Relaxed crystal structures

Li3SrAlO4 (P1), relaxed in r2SCAN+rVV10:
{"group": "P1", "cell": {"a": 5.715, "b": 5.797, "c": 6.336, "alpha": 73.39, "beta": 105.92, "gamma": 94.39}, "sites": [["Sr", "1a", 0, 0, 0], ["Sr", "1a", 0.0071, 0.0445, 0.4951], ["Al", "1a", 0.5412, 0.2084, 0.0957], ["Al", "1a", 0.1659, 0.5091, 0.6778], ["Li", "1a", 0.5621, 0.2123, 0.5901], ["Li", "1a", 0.1691, 0.4942, 0.1747], ["Li", "1a", 0.7994, 0.5706, 0.8159], ["Li", "1a", 0.8003, 0.5817, 0.3195], ["Li", "1a", 0.4929, 0.8208, 0.9126], ["Li", "1a", 0.4731, 0.8515, 0.4263], ["O", "1a", 0.6561, 0.9072, 0.1894], ["O", "1a", 0.677, 0.8847, 0.7026], ["O", "1a", 0.1788, 0.6901, 0.8621], ["O", "1a", 0.1676, 0.6799, 0.3987], ["O", "1a", 0.3651, 0.2548, 0.804], ["O", "1a", 0.3486, 0.2052, 0.2716], ["O", "1a", 0.8053, 0.3842, 0.1237], ["O", "1a", 0.8738, 0.3752, 0.6382]]}

Li3SrAlS4 (P21/m), relaxed in r2SCAN+rVV10:
{"group": "P2_1/m", "cell": {"a": 6.768, "b": 8.085, "c": 7.026, "beta": 93.58}, "sites": [["Sr", "2e", 0.4798, 0.25, 0.0111], ["Al", "2e", 0.8362, 0.25, 0.6441], ["Li", "4f", 0.3337, 0.0133, 0.606], ["Li", "2e", 0.1355, 0.25, 0.3469], ["S", "2e", 0.7903, 0.25, 0.3232], ["S", "2e", 0.163, 0.25, 0.7041], ["S", "4f", 0.6798, 0.0187, 0.7485]]}

SrAl2S4 (C222), relaxed in r2SCAN+rVV10:
{"group": "C222", "cell": {"a": 12.984, "b": 4.94, "c": 5.096}, "sites": [["Sr", "2a", 0, 0, 0], ["Al", "4k", 0.25, 0.25, 0.264], ["S", "4e", 0.3539, 0, 0], ["S", "4f", 0.1391, 0, 0.5]]}

SrAlH5 (Ama2), relaxed in r2SCAN+rVV10:
{"group": "Ama2", "cell": {"a": 5.029, "b": 12.547, "c": 4.572}, "sites": [["Sr", "4b", 0.25, 0.1514, 0.747], ["Al", "4b", 0.25, 0.914, 0.3052], ["H", "4a", 0, 0, 0.4765], ["H", "4b", 0.25, 0.8471, 0.6317], ["H", "4b", 0.25, 0.987, 1.0089], ["H", "8c", 0.4972, 0.8276, 0.2044]]}

Li3SrAlS4 (I222), relaxed in r2SCAN+rVV10:
{"group": "I222", "cell": {"a": 6.212, "b": 6.612, "c": 8.414}, "sites": [["Sr", "2a", 0, 0, 0], ["Al", "2c", 0, 0, 0.5], ["Li", "2d", 0, 0.5, 0], ["Li", "4j", 0, 0.5, 0.2995], ["S", "8k", 0.2222, 0.1919, 0.3512]]}

SrAlH4I (P4/n), relaxed in r2SCAN+rVV10:
{"group": "P4/n", "origin": 2, "cell": {"a": 5.776, "c": 8.522}, "sites": [["Sr", "2c", 0.25, 0.25, 0.2116], ["Al", "2b", 0.25, 0.75, 0.5], ["I", "2a", 0.25, 0.75, 0], ["H", "8g", 0.3704, 0.5615, 0.3846]]}

SrAlH4I (P-1), relaxed in r2SCAN+rVV10:
{"group": "P-1", "cell": {"a": 6.983, "b": 4.528, "c": 9.511, "alpha": 91.14, "beta": 65.71, "gamma": 88.79}, "sites": [["Sr", "2i", 0.3754, 0.2582, 0.7501], ["I", "2i", 0.2016, 0.7542, 0.5768], ["Al", "2i", 0.2282, 0.8545, 0.0641], ["H", "2i", 0.3633, 0.7418, 0.8812], ["H", "2i", 0.2515, 1.2081, 1.0361], ["H", "2i", 0.333, 0.7446, 0.176], ["H", "2i", -0.0054, 0.7454, 0.1095]]}

SrAlH4I (P-1), relaxed in r2SCAN:
{"group": "P-1", "cell": {"a": 7.105, "b": 4.626, "c": 9.508, "alpha": 91.12, "beta": 67.11, "gamma": 89.2}, "sites": [["Sr", "2i", 0.3649, 0.2584, 0.7507], ["I", "2i", 0.2153, 0.7535, 0.5667], ["Al", "2i", 0.2299, 0.8523, 0.0631], ["H", "2i", 0.3484, 0.7374, 0.8833], ["H", "2i", 0.2425, 0.1983, 0.0345], ["H", "2i", 0.3521, 0.7561, 0.1657], ["H", "2i", 1.0007, 0.7398, 0.1222]]}

SrAlH4Cl (P-1), relaxed in r2SCAN:
{"group": "P-1", "cell": {"a": 7.055, "b": 4.482, "c": 8.715, "alpha": 91.81, "beta": 72.05, "gamma": 90.55}, "sites": [["Sr", "2i", 0.3364, 0.2575, 0.7282], ["Cl", "2i", 0.2828, 0.7452, 0.5325], ["Al", "2i", 0.2308, 0.8712, 0.0706], ["H", "2i", 0.2963, 0.7417, 0.8831], ["H", "2i", 0.2146, 0.2235, 0.0369], ["H", "2i", 0.4059, 0.8071, 0.1465], ["H", "2i", 1.0205, 0.7437, 0.1776]]}

Sr2AlH4I3 (P21), relaxed in r2SCAN+rVV10:
{"group": "P2_1", "cell": {"a": 12.986, "b": 4.624, "c": 8.968, "beta": 91.12}, "sites": [["Sr", "2a", 0.1902, 0.2747, 0.14], ["Sr", "2a", 0.3336, 0.75, 0.6145], ["I", "2a", 0.4025, 0.2522, 0.3644], ["I", "2a", 0.3711, 0.2487, 0.873], ["I", "2a", 0.1287, 0.767, 0.3866], ["Al", "2a", 0.1047, 0.8593, 0.8652], ["H", "2a", 0.1625, 0.7595, 1.0232], ["H", "2a", 0.1061, 0.2076, 0.8883], ["H", "2a", 0.1736, 0.7486, 0.7318], ["H", "2a", 0.9909, 0.7271, 0.8588]]}

Sr2AlH4I3 (P21), relaxed in r2SCAN+rVV10:
{"group": "P2_1", "cell": {"a": 13.138, "b": 8.763, "c": 4.644, "beta": 89.76}, "sites": [["Sr", "2a", 0.9066, 0.124, 0.2881], ["Sr", "2a", 0.5625, 0.8306, 0.7497], ["I", "2a", 0.1153, 0.8909, 0.2081], ["I", "2a", 0.6446, 0.088, 0.2476], ["I", "2a", 0.3758, 0.0811, 0.7498], ["Al", "2a", 0.8488, 0.8391, 0.8537], ["H", "2a", 0.8778, 0.0178, 0.7729], ["H", "2a", 0.8526, 0.8503, 0.2017], ["H", "2a", 0.9349, 0.74, 0.7023], ["H", "2a", 0.7388, 0.8032, 0.7274]]}

Sr2AlH4I3 (Pc), relaxed in r2SCAN+rVV10:
{"group": "Pn", "cell": {"a": 4.63, "b": 13.029, "c": 8.928, "beta": 86.16}, "sites": [["Sr", "2a", 0.26, 0.9102, 0.124], ["Sr", "2a", 0.7324, 0.5594, 0.849], ["I", "2a", 0.226, 0.1132, 0.8832], ["I", "2a", 0.214, 0.6441, 0.1044], ["I", "2a", 0.7578, 0.3737, 0.1011], ["Al", "2a", 0.8723, 0.8465, 0.8446], ["H", "2a", 0.7596, 0.8913, 0.0115], ["H", "2a", 0.2179, 0.8447, 0.8643], ["H", "2a", 0.7745, 0.924, 0.721], ["H", "2a", 0.7275, 0.7363, 0.829]]}

Sr2AlH4I3 (P21), relaxed in r2SCAN:
{"group": "P2_1", "cell": {"a": 13.21, "b": 8.957, "c": 4.719, "beta": 89.27}, "sites": [["Sr", "2a", 0.9094, 0.124, 0.2803], ["Sr", "2a", 0.562, 0.8469, 0.7476], ["I", "2a", 0.1107, 0.8817, 0.2183], ["I", "2a", 0.6442, 0.0992, 0.2455], ["I", "2a", 0.379, 0.1015, 0.7539], ["Al", "2a", 0.8482, 0.8456, 0.8539], ["H", "2a", 0.8868, 0.0142, 0.7618], ["H", "2a", 0.8482, 0.8634, 0.1955], ["H", "2a", 0.9275, 0.7294, 0.7272], ["H", "2a", 0.7378, 0.8216, 0.7277]]}
